Relaxed structures: Cu(001) on Al-ended V2AlC(0001) (211 MAX structure)

The metal film is strained to fit the substrate, and the learned potential PET-MAD placed it. DFT then relaxed the substrate's upper half and the film's two nearest planes, with the rest of the film rigid.

The substrate's slab alone (14 Al, 14 C and 28 V atoms), relaxed in r2SCAN+rVV10:
56
Lattice="4.32 2.4941 0 -7.1999 7.4824 0 0 0 29.4322" pbc="T T F"
V -0.002 1.665 5.5
V 2.878 1.665 5.5
V -1.442 4.159 5.5
V 1.438 4.159 5.5
V -5.762 6.653 5.5
V -2.882 6.653 5.5
V -0.002 6.653 5.5
C -0.002 0.002 6.545
C -1.442 2.496 6.545
C 1.438 2.496 6.545
C -2.882 4.99 6.545
C -0.002 4.99 6.545
C -4.322 7.484 6.545
C -1.442 7.484 6.545
V 1.438 0.833 7.695
V -2.882 3.327 7.695
V -0.002 3.327 7.695
V 2.878 3.327 7.695
V -4.322 5.821 7.695
V -1.442 5.821 7.695
V -2.882 8.315 7.695
Al 0 1.663 9.853
Al 2.88 1.663 9.853
Al -1.44 4.157 9.853
Al 1.44 4.157 9.853
Al -5.76 6.651 9.853
Al -2.88 6.651 9.853
Al 0 6.651 9.853
V 1.44 0.831 12.003
V -2.88 3.326 12.003
V 0 3.326 12.003
V 2.88 3.326 12.003
V -4.32 5.82 12.003
V -1.44 5.82 12.003
V -2.88 8.314 12.003
C 0 0 13.129
C -1.44 2.494 13.129
C 1.44 2.494 13.129
C -2.88 4.988 13.129
C 0 4.988 13.129
C -4.32 7.482 13.129
C -1.44 7.482 13.129
V 0 1.663 14.257
V 2.88 1.663 14.257
V -1.44 4.157 14.257
V 1.44 4.157 14.257
V -5.76 6.651 14.257
V -2.88 6.651 14.257
V 0 6.651 14.257
Al 1.441 0.832 16.409
Al -2.879 3.327 16.409
Al 0.001 3.327 16.409
Al 2.881 3.327 16.409
Al -4.319 5.821 16.409
Al -1.439 5.821 16.409
Al -2.879 8.315 16.409

The strained film alone (32 Cu atoms), relaxed in r2SCAN+rVV10:
32
Lattice="4.32 2.4941 0 -7.1999 7.4824 0 0 0 29.4322" pbc="T T F"
Cu -0.563 0.891 18.554
Cu 1.597 2.138 18.554
Cu -1.823 3.073 18.554
Cu 0.337 4.32 18.554
Cu -3.083 5.255 18.554
Cu -0.923 6.503 18.554
Cu -4.343 7.438 18.554
Cu -2.183 8.685 18.554
Cu -0.112 2.606 20.304
Cu 2.048 3.853 20.304
Cu -1.372 4.788 20.304
Cu -4.792 5.724 20.304
Cu 0.788 6.035 20.304
Cu -2.632 6.971 20.304
Cu -6.052 7.906 20.304
Cu -3.892 9.153 20.304
Cu -0.562 0.892 22.129
Cu 1.598 2.139 22.129
Cu -1.822 3.074 22.129
Cu 0.338 4.321 22.129
Cu -3.082 5.257 22.129
Cu -0.922 6.504 22.129
Cu -4.342 7.439 22.129
Cu -2.182 8.686 22.129
Cu -0.112 2.607 23.91
Cu 2.048 3.854 23.91
Cu -1.372 4.789 23.91
Cu -4.792 5.724 23.91
Cu 0.788 6.036 23.91
Cu -2.632 6.971 23.91
Cu -6.052 7.907 23.91
Cu -3.892 9.154 23.91
